Relaxed crystal structures

V7Co6 (R-3m), relaxed in r2SCAN:
{"group": "R-3m", "cell": {"a": 4.689, "c": 24.018}, "sites": [["V", "3a", 0, 0, 0], ["V", "6c", 0, 0, 0.1652], ["V", "6c", 0, 0, 0.3518], ["V", "6c", 0, 0, 0.4536], ["Co", "18h", 0.163, 0.837, 0.7444]]}

Cr6Re7 (R-3m), relaxed in r2SCAN:
{"group": "R-3m", "cell": {"a": 4.716, "c": 26.617}, "sites": [["Cr", "18h", 0.1635, 0.8365, 0.7443], ["Re", "3a", 0, 0, 0], ["Re", "6c", 0, 0, 0.1665], ["Re", "6c", 0, 0, 0.3492], ["Re", "6c", 0, 0, 0.4532]]}

Ta7Cr6 (R-3m), relaxed in r2SCAN:
{"group": "R-3m", "cell": {"a": 4.954, "c": 27.967}, "sites": [["Ta", "3a", 0, 0, 0], ["Ta", "6c", 0, 0, 0.1674], ["Ta", "6c", 0, 0, 0.3515], ["Ta", "6c", 0, 0, 0.4531], ["Cr", "18h", 0.1628, 0.8372, 0.743]]}

Ta (R-3m), relaxed in r2SCAN:
{"group": "R-3m", "cell": {"a": 5.398, "c": 28.689}, "sites": [["Ta", "3a", 0, 0, 0], ["Ta", "6c", 0, 0, 0.1674], ["Ta", "6c", 0, 0, 0.3522], ["Ta", "6c", 0, 0, 0.4557], ["Ta", "18h", 0.1652, 0.8348, 0.7437]]}
